Relaxed point defects in Hf3S (Cmcm)

Each is one defect in a periodic cell, named by the atoms that it adds and removes. Nearby atoms may have rearranged, and its site needn't be the most stable one. Unless it was free, the lattice is the bulk crystal's, which may come from another functional.

One interstitial He atom (HeHf18S6), relaxed in r2SCAN with the lattice free:
25
Lattice="5.0121 -5.2307 0.0041 5.012 5.2308 -0.0041 0 -0.0072 8.8313" pbc="T T T"
Hf 8.352 -1.409 0.444
Hf 1.658 -1.366 0.474
Hf 5.022 -1.365 0.474
Hf 5.032 -4.427 2.246
S 3.34 -2.306 2.219
S 6.701 -2.342 2.226
Hf 3.34 0.706 2.232
Hf 6.66 0.804 2.242
S 4.991 2.889 2.222
Hf 1.654 -1.384 3.981
Hf 5.025 -1.384 3.981
Hf 8.352 -1.415 4.014
Hf 8.352 1.336 4.841
Hf 1.739 1.398 4.882
Hf 4.941 1.398 4.882
S 5.029 -3.09 6.638
Hf 3.34 -1.096 6.581
Hf 6.62 -0.682 6.643
S 6.663 2.14 6.634
S 3.34 2.681 6.609
Hf 5.071 4.549 6.639
He 3.34 0.592 7.41
Hf 8.352 1.349 8.462
Hf 1.648 1.431 8.487
Hf 5.031 1.431 8.487

One interstitial Cl atom (ClHf48S16), relaxed in r2SCAN with the lattice free:
65
Lattice="-6.6299 0.0242 -8.7218 6.6298 10.6874 -0.029 13.2596 21.4234 -17.5018" pbc="T T T"
Hf 11.592 27.323 -24.051
Hf 14.791 30.646 -22.571
Hf 9.946 25.331 -22.212
Cl 9.946 21.444 -21.852
Hf 13.236 28.235 -21.523
Hf 8.161 22.929 -21.162
Hf 6.645 20.42 -19.67
Hf 11.608 26.223 -19.688
S 14.912 28.969 -19.67
S 4.97 18.325 -19.629
Hf 9.946 20.36 -19.568
S 9.946 24.189 -19.643
S 13.304 24.23 -19.648
Hf 8.26 22.821 -18.1
Hf 11.632 22.821 -18.1
Hf 6.639 17.54 -17.813
Hf 16.576 28.231 -17.84
Hf 13.269 25.324 -17.17
Hf 3.316 14.641 -17.146
Hf 8.31 20.03 -16.851
Hf 11.582 20.03 -16.851
S 4.97 13.852 -15.324
Hf 4.979 16.641 -15.295
Hf 8.299 16.611 -15.3
S 6.674 18.634 -15.335
S 9.946 18.634 -15.295
Hf 9.946 22.437 -15.311
Hf 13.275 22.444 -15.313
S 14.912 24.583 -15.341
Hf 8.321 20.028 -13.758
Hf 11.571 20.028 -13.758
Hf 3.316 14.62 -13.463
Hf 6.606 14.629 -13.46
Hf 6.655 17.524 -12.772
Hf 9.946 17.532 -12.769
Hf 1.691 12.124 -12.474
Hf 4.941 12.124 -12.474
S -1.65 7.569 -10.89
Hf -0.013 9.708 -10.919
Hf 3.316 9.716 -10.921
S 3.316 13.518 -10.937
S 6.588 13.518 -10.897
Hf 4.963 15.541 -10.932
Hf 8.283 15.511 -10.937
S 8.292 18.3 -10.907
Hf 1.68 12.122 -9.38
Hf 4.952 12.122 -9.38
Hf -0.007 6.828 -9.062
Hf 9.946 17.511 -9.085
Hf -3.314 3.921 -8.392
Hf 6.623 14.613 -8.419
Hf 1.63 9.331 -8.132
Hf 5.002 9.331 -8.132
Hf 3.316 11.792 -6.663
S -1.65 3.184 -6.561
S -0.042 7.923 -6.584
S 3.316 7.963 -6.589
Hf 6.617 11.732 -6.562
S 8.292 13.828 -6.603
Hf 1.654 5.929 -6.544
Hf 5.101 9.223 -5.069
Hf 0.026 3.917 -4.709
Hf 3.316 6.821 -4.02
Hf -1.529 1.506 -3.661
Hf 1.67 4.829 -2.181

One interstitial N atom (Hf48NS16), relaxed in r2SCAN with the lattice free:
65
Lattice="-6.6162 -0.0491 -8.7001 6.6162 10.617 0.0588 13.2324 21.1357 -17.2827" pbc="T T T"
Hf 11.577 26.972 -23.798
Hf 14.89 30.355 -22.185
Hf 9.936 24.98 -21.932
Hf 13.235 27.858 -21.267
Hf 8.25 22.517 -21.047
S 4.963 18.031 -19.515
Hf 6.619 20.135 -19.464
S 13.235 23.862 -19.464
S 14.891 28.648 -19.456
Hf 9.933 20.127 -19.45
S 9.924 23.817 -19.444
Hf 11.577 25.867 -19.415
Hf 8.25 22.512 -17.888
Hf 11.623 22.52 -17.908
Hf 6.619 17.287 -17.656
Hf 16.544 27.892 -17.604
Hf 3.311 14.379 -16.968
Hf 13.235 25.01 -16.892
Hf 8.25 19.759 -16.683
Hf 11.623 19.751 -16.663
Hf 13.235 22.132 -15.224
S 4.962 13.632 -15.094
Hf 4.96 16.403 -15.141
Hf 8.277 16.403 -15.141
S 6.619 18.41 -15.128
S 9.924 18.454 -15.127
Hf 9.933 22.145 -15.122
S 14.892 24.249 -15.035
Hf 8.25 19.754 -13.524
Hf 11.58 19.787 -13.544
Hf 3.302 14.412 -13.291
Hf 6.619 14.416 -13.298
Hf 6.619 17.287 -12.632
Hf 9.936 17.291 -12.639
Hf 1.658 11.916 -12.386
Hf 4.987 11.949 -12.406
S -1.654 7.454 -10.895
Hf 3.305 9.559 -10.808
S 3.313 13.249 -10.802
S 6.619 13.293 -10.802
Hf 4.96 15.3 -10.789
Hf 8.277 15.3 -10.789
S 8.275 18.071 -10.836
Hf 0.003 9.571 -10.706
Hf 1.615 11.953 -9.267
Hf 4.987 11.945 -9.247
Hf 0.003 6.693 -9.038
Hf 9.927 17.324 -8.962
N 0.003 10.568 -8.644
Hf -3.306 3.811 -8.326
Hf 6.619 14.417 -8.274
Hf 1.615 9.183 -8.021
Hf 4.987 9.191 -8.042
S -1.653 3.056 -6.474
Hf 1.661 5.836 -6.515
S 0.003 7.841 -6.466
S 3.313 7.886 -6.486
Hf 3.305 11.577 -6.48
Hf 6.619 11.568 -6.466
S 8.275 13.673 -6.415
Hf 4.987 9.186 -4.883
Hf 0.003 3.845 -4.663
Hf 3.302 6.723 -3.998
Hf -1.652 1.348 -3.744
Hf 1.661 4.731 -2.132

One interstitial O atom (Hf48OS16), relaxed in r2SCAN with the lattice free:
65
Lattice="-6.6151 0.0582 -8.6895 6.6151 10.6278 -0.0698 13.2301 21.3719 -17.5186" pbc="T T T"
Hf 11.582 27.296 -24.054
Hf 14.915 30.645 -22.547
Hf 9.924 25.27 -22.258
O 9.924 21.409 -21.853
Hf 13.234 28.178 -21.538
Hf 8.3 22.802 -21.229
Hf 6.637 20.397 -19.693
Hf 9.924 20.386 -19.733
S 9.924 24.145 -19.684
S 13.232 24.103 -19.706
Hf 11.58 26.154 -19.734
S 14.88 28.907 -19.656
S 4.965 18.312 -19.616
Hf 8.272 22.756 -18.128
Hf 11.575 22.756 -18.128
Hf 16.539 28.129 -17.867
Hf 6.604 17.506 -17.794
Hf 13.219 25.255 -17.222
Hf 3.309 14.625 -17.134
Hf 8.29 19.97 -16.91
Hf 11.558 19.97 -16.91
S 14.88 24.482 -15.43
S 4.965 13.821 -15.331
Hf 4.965 16.607 -15.283
Hf 8.265 16.61 -15.295
S 9.924 18.623 -15.305
S 6.617 18.658 -15.31
Hf 9.924 22.35 -15.338
Hf 13.253 22.364 -15.323
Hf 8.282 19.972 -13.762
Hf 11.566 19.972 -13.762
Hf 3.309 14.577 -13.474
Hf 6.619 14.583 -13.479
Hf 6.613 17.492 -12.778
Hf 9.924 17.498 -12.783
Hf 1.667 12.103 -12.495
Hf 4.951 12.103 -12.495
S 3.309 13.451 -10.952
Hf 4.967 15.465 -10.962
Hf 8.267 15.468 -10.974
Hf -0.02 9.711 -10.934
Hf 3.309 9.725 -10.919
S 6.616 13.417 -10.947
S 8.267 18.254 -10.926
S -1.647 7.593 -10.827
Hf 1.675 12.104 -9.347
Hf 4.943 12.104 -9.347
Hf 9.924 17.45 -9.123
Hf 0.013 6.82 -9.035
Hf 6.628 14.569 -8.463
Hf -3.306 3.946 -8.39
Hf 1.657 9.319 -8.129
Hf 4.96 9.319 -8.129
S -1.647 3.168 -6.601
S 3.309 7.929 -6.573
S 0.001 7.972 -6.551
Hf 6.595 11.678 -6.564
S 8.267 13.763 -6.641
Hf 1.652 5.921 -6.523
Hf 3.309 11.689 -6.524
Hf 4.933 9.273 -5.028
Hf -0.002 3.897 -4.719
Hf 3.309 6.804 -3.999
Hf -1.682 1.43 -3.71
Hf 1.65 4.779 -2.203

One interstitial C atom (CHf48S16), relaxed in r2SCAN with the lattice free:
65
Lattice="-6.6242 -0.0137 -8.7043 6.6243 10.6162 0.0167 13.2486 21.2049 -17.3752" pbc="T T T"
S 8.282 23.771 -23.879
Hf 11.613 27.477 -23.904
S 13.252 29.591 -23.875
Hf 9.955 25.11 -22.311
Hf 14.906 30.36 -22.049
Hf 8.282 22.618 -21.394
Hf 13.233 27.868 -21.133
S 8.282 18.591 -19.582
S 9.937 23.387 -19.569
Hf 6.619 20.608 -19.547
Hf 9.945 20.608 -19.547
Hf 11.575 25.5 -19.54
Hf 6.64 17.281 -18.011
Hf 16.549 27.897 -17.994
Hf 8.282 22.645 -17.714
Hf 11.583 22.627 -17.718
C 14.906 26.496 -17.37
Hf 11.605 19.748 -17.038
Hf 8.282 19.773 -17.032
Hf 3.282 14.499 -16.768
Hf 13.264 25.095 -16.745
Hf 8.282 16.846 -15.308
S 1.658 13.138 -15.203
Hf 4.951 16.875 -15.216
S 6.628 18.961 -15.201
S 9.937 18.961 -15.201
Hf 9.937 21.746 -15.196
Hf 13.243 21.767 -15.209
S 11.581 23.794 -15.185
Hf 3.29 14.495 -13.623
Hf 6.609 14.507 -13.623
Hf 8.282 19.746 -13.378
Hf 11.589 19.749 -13.366
Hf 1.658 12.026 -12.69
Hf 4.965 12.024 -12.703
Hf 6.649 17.278 -12.446
Hf 9.915 17.278 -12.446
S 1.658 8.019 -10.882
Hf 0.003 10.027 -10.873
Hf 3.313 10.027 -10.873
S 3.312 12.812 -10.868
S 6.627 12.785 -10.881
Hf 4.989 14.898 -10.852
Hf 8.282 14.894 -10.856
S 11.581 18.595 -10.867
Hf 0.034 6.657 -9.317
Hf 9.906 17.273 -9.3
Hf 1.658 12 -9.036
Hf 4.981 12.025 -9.03
Hf 1.658 9.128 -8.355
Hf 4.959 9.146 -8.351
Hf -3.324 3.876 -8.075
Hf 6.658 14.513 -8.064
Hf 1.658 6.276 -6.525
S 3.313 8.386 -6.5
Hf 6.627 11.144 -6.508
Hf 3.321 11.165 -6.522
S 4.983 13.192 -6.498
Hf 0.025 3.893 -4.935
Hf 4.975 9.146 -4.678
Hf -1.649 1.422 -4.015
Hf 3.331 6.663 -3.758
S 0.003 2.209 -2.18
S 4.983 7.992 -2.179
Hf 1.658 4.325 -2.073

One interstitial Be atom (BeHf48S16), relaxed in r2SCAN with the lattice free:
65
Lattice="-6.6425 0.0285 -8.7304 6.6427 10.6226 -0.0335 13.2853 21.3022 -17.5277" pbc="T T T"
Hf 11.655 27.614 -24.082
S 13.294 29.741 -24.107
S 8.305 23.967 -24.037
Hf 10.025 25.216 -22.466
Hf 14.948 30.49 -22.261
Hf 8.305 22.731 -21.565
Hf 13.227 28.005 -21.359
S 14.948 29.254 -19.788
Hf 6.643 20.704 -19.706
Hf 9.967 20.704 -19.706
S 9.959 23.48 -19.718
Hf 11.598 25.607 -19.743
Hf 6.492 17.402 -18.21
Hf 16.76 28.025 -18.244
Hf 8.305 22.702 -17.866
Hf 11.613 22.723 -17.869
Be 14.948 26.596 -17.547
Hf 8.305 19.79 -17.201
Hf 11.64 19.846 -17.192
Hf 3.281 14.583 -16.885
Hf 13.135 25.168 -16.851
S 6.646 19.026 -15.367
S 9.964 19.026 -15.367
Hf 13.285 21.866 -15.356
S 1.662 13.196 -15.316
Hf 4.955 16.963 -15.318
Hf 9.946 21.783 -15.345
S 11.577 23.81 -15.31
Hf 8.305 16.947 -15.233
Hf 3.313 14.587 -13.787
Hf 6.585 14.565 -13.702
Hf 8.305 19.804 -13.507
Hf 11.613 19.826 -13.515
Hf 1.662 12.115 -12.79
Hf 4.971 12.093 -12.782
Hf 6.655 17.331 -12.51
Hf 9.955 17.331 -12.51
Hf 0.021 10.136 -10.952
Hf 3.304 10.136 -10.952
S 6.651 12.829 -10.954
Hf 5.012 14.956 -10.979
S 11.577 18.731 -11.02
S 1.662 8.101 -10.948
S 3.321 12.893 -10.93
Hf 8.305 14.932 -10.95
Hf 0.044 6.713 -9.379
Hf 9.923 17.335 -9.413
Hf 1.662 12.129 -9.097
Hf 4.997 12.072 -9.106
Hf 1.662 9.217 -8.431
Hf 4.97 9.195 -8.428
Hf 6.687 14.555 -8.154
Hf -3.167 3.894 -8.053
Hf 1.662 6.336 -6.584
S 3.316 8.439 -6.579
Hf 6.664 11.131 -6.581
Hf 3.325 11.215 -6.592
S 5.033 13.159 -6.547
Hf 0.012 3.936 -5.023
Hf 4.997 9.175 -4.751
Hf -1.646 1.442 -4.018
Hf 3.383 6.703 -3.832
Hf 1.662 4.321 -2.301
S 5.033 8.08 -2.257
S 0.003 2.242 -2.167

One interstitial H atom (HHf48S16), relaxed in r2SCAN with the lattice free:
65
Lattice="-6.6214 0.005 -8.6878 6.6215 10.6316 -0.0058 13.2429 21.273 -17.3871" pbc="T T T"
S 8.281 23.84 -23.91
Hf 11.583 27.564 -23.903
S 13.245 29.655 -23.89
Hf 9.934 25.185 -22.416
Hf 14.899 30.457 -22.062
Hf 8.292 22.735 -21.372
Hf 13.241 27.977 -21.116
H 3.312 15.41 -20.615
Hf 6.623 20.718 -19.551
S 8.275 18.682 -19.547
Hf 9.934 20.705 -19.545
S 9.934 23.477 -19.493
Hf 11.625 25.581 -19.541
Hf 6.621 17.326 -17.989
Hf 16.555 27.973 -17.994
Hf 8.267 22.706 -17.698
Hf 11.601 22.706 -17.698
Hf 8.276 19.813 -17.032
Hf 11.591 19.813 -17.032
Hf 3.312 14.554 -16.781
Hf 13.248 25.188 -16.773
S 1.656 13.22 -15.196
Hf 4.969 16.929 -15.198
Hf 8.285 16.928 -15.21
S 6.623 19.019 -15.197
S 9.934 19.031 -15.21
Hf 9.934 21.814 -15.199
Hf 13.245 21.81 -15.194
S 11.59 23.852 -15.202
Hf 3.312 14.565 -13.644
Hf 6.639 14.566 -13.649
Hf 8.283 19.817 -13.373
Hf 11.585 19.817 -13.373
Hf 1.653 12.089 -12.682
Hf 4.971 12.089 -12.682
Hf 6.626 17.34 -12.422
Hf 9.934 17.374 -12.406
Hf 0.002 10.082 -10.857
Hf 3.312 10.09 -10.857
Hf 4.978 14.959 -10.862
S 11.59 18.692 -10.851
S 1.656 8.061 -10.845
S 3.312 12.864 -10.843
S 6.621 12.855 -10.843
Hf 8.243 14.944 -10.848
Hf 0.004 6.689 -9.295
Hf 9.934 17.342 -9.286
Hf 1.656 12.07 -9.021
Hf 4.969 12.07 -9.021
Hf 1.654 9.174 -8.333
Hf 4.971 9.174 -8.333
Hf -3.309 3.923 -8.109
Hf 6.62 14.551 -8.08
Hf 1.656 6.292 -6.505
S 3.312 8.385 -6.504
Hf 3.312 11.165 -6.508
Hf 6.622 11.174 -6.5
S 4.965 13.199 -6.529
Hf -0.014 3.929 -4.956
Hf 4.968 9.184 -4.675
Hf -1.667 1.462 -3.984
Hf 3.312 6.708 -3.745
Hf 1.647 4.322 -2.169
S 4.971 8.04 -2.166
S 0.004 2.218 -2.15

One interstitial F atom (FHf48S16), relaxed in r2SCAN with the lattice free:
65
Lattice="-6.6246 0.0433 -8.7538 6.6189 -10.6268 0.0463 -13.2372 21.1753 17.415" pbc="T T T"
S -1.649 -7.483 -6.609
S -3.309 -2.679 -6.568
Hf -6.587 1.046 -6.563
Hf -4.977 -1.399 -4.952
Hf 0.023 -6.763 -4.737
Hf -3.309 -3.863 -4.053
Hf -5.105 1.336 -3.68
Hf -8.271 4.797 -2.268
Hf 1.674 -5.926 -2.208
S -1.645 -3.073 -2.239
Hf -3.306 -0.976 -2.192
S -6.648 2.762 -2.208
S 3.313 -8.058 -2.025
Hf 5.059 -9.228 -0.48
Hf -5.054 1.401 -0.527
Hf -9.928 6.81 -0.43
Hf -0.011 -3.853 -0.345
Hf 3.313 -6.755 0.328
Hf -6.621 3.905 0.27
Hf -1.647 -1.367 0.618
Hf -11.586 9.261 0.571
S -8.27 3.143 2.063
S -4.969 3.102 2.099
Hf -8.286 5.928 2.116
S -9.927 7.953 2.14
Hf -13.27 11.634 2.145
Hf 1.649 -4.749 2.205
S 0.009 -2.713 2.183
Hf -3.307 1 2.204
Hf -11.598 9.258 3.713
Hf -1.635 -1.371 3.76
Hf -6.639 3.824 3.97
Hf -3.305 3.821 3.965
Hf -6.666 6.725 4.66
Hf -9.928 6.827 4.666
Hf -1.681 1.348 5.004
Hf -11.552 11.977 4.958
S -3.306 2.745 6.512
Hf -4.962 4.755 6.485
S -4.966 7.513 6.468
Hf -9.927 9.59 6.532
S -13.208 13.349 6.5
Hf -14.908 15.291 6.453
Hf -0.017 -1.041 6.588
S -8.278 7.454 6.558
Hf -11.56 11.986 8.041
Hf -1.672 1.357 8.087
Hf -6.601 6.735 8.362
Hf -16.547 17.327 8.355
Hf -3.305 3.869 8.991
Hf -13.232 14.493 8.978
Hf -8.264 9.208 9.32
Hf -18.207 19.836 9.275
Hf -9.926 11.549 10.686
S -11.584 13.729 10.771
Hf -4.946 5.887 10.87
S -6.62 7.875 10.89
Hf -14.881 16.467 10.866
Hf -8.256 9.147 12.508
Hf -9.923 14.616 12.631
F -9.925 12.447 12.668
Hf -13.184 17.313 13.368
Hf -8.128 11.882 13.782
Hf -6.591 9.547 15.296
S -11.571 18.039 15.265

One interstitial P atom (Hf48PS16), relaxed in r2SCAN with the lattice free:
65
Lattice="6.6534 0.0013 -8.6831 6.6515 10.6893 -0.0029 13.3063 21.3718 17.3633" pbc="T T T"
Hf 13.258 11.163 -6.489
Hf 6.569 3.894 -4.927
Hf 11.604 9.201 -4.653
Hf 11.587 12.097 -3.98
Hf 9.839 6.791 -3.616
S 3.302 2.147 -2.109
Hf 4.929 4.274 -2.14
S 8.234 8.075 -2.096
Hf 9.939 10.059 -2.133
S 13.245 12.871 -2.117
Hf 14.882 15.019 -2.125
S 18.267 18.717 -2.088
Hf 6.581 6.696 -0.589
Hf 16.562 17.392 -0.536
Hf 1.639 1.401 -0.29
Hf 11.595 12.075 -0.284
Hf 8.274 9.187 0.381
Hf 18.262 19.88 0.368
Hf 13.284 14.583 0.621
Hf 3.267 3.893 0.669
Hf 4.947 6.33 2.132
S 6.619 8.41 2.201
Hf 9.941 11.185 2.24
S 8.248 13.19 2.191
S 11.611 13.223 2.189
Hf 14.931 16.978 2.196
S 16.605 19.077 2.174
Hf 19.943 21.889 2.195
Hf 13.416 14.496 3.695
Hf 9.847 14.43 3.791
Hf 8.302 9.17 4.028
Hf 18.273 19.844 4.024
S 11.61 15.973 4.381
Hf 8.219 12.068 4.734
Hf 18.314 22.758 4.726
Hf 16.639 17.356 5
Hf 13.394 17.47 5.063
Hf 6.62 10.065 6.544
P 9.948 12.981 6.514
S 18.248 18.781 6.541
Hf 16.617 20.858 6.532
S 19.962 23.532 6.544
Hf 11.681 14.966 6.65
S 14.997 18.788 6.572
Hf 21.625 25.653 6.554
Hf 13.33 17.383 8.134
Hf 23.262 28.047 8.077
Hf 8.274 12.091 8.343
Hf 18.291 22.781 8.341
Hf 14.952 19.859 9.05
Hf 24.916 30.537 9.05
Hf 9.968 14.532 9.235
Hf 19.938 25.27 9.342
Hf 16.618 21.845 10.843
S 14.989 23.881 10.823
Hf 11.622 16.982 10.894
S 13.276 19.085 10.859
S 18.264 23.878 10.857
Hf 21.583 27.67 10.896
S 23.252 29.795 10.883
Hf 16.64 25.274 12.383
Hf 14.92 19.881 12.711
Hf 14.988 22.766 13.383
Hf 19.882 28.063 13.687
Hf 13.271 20.788 15.236
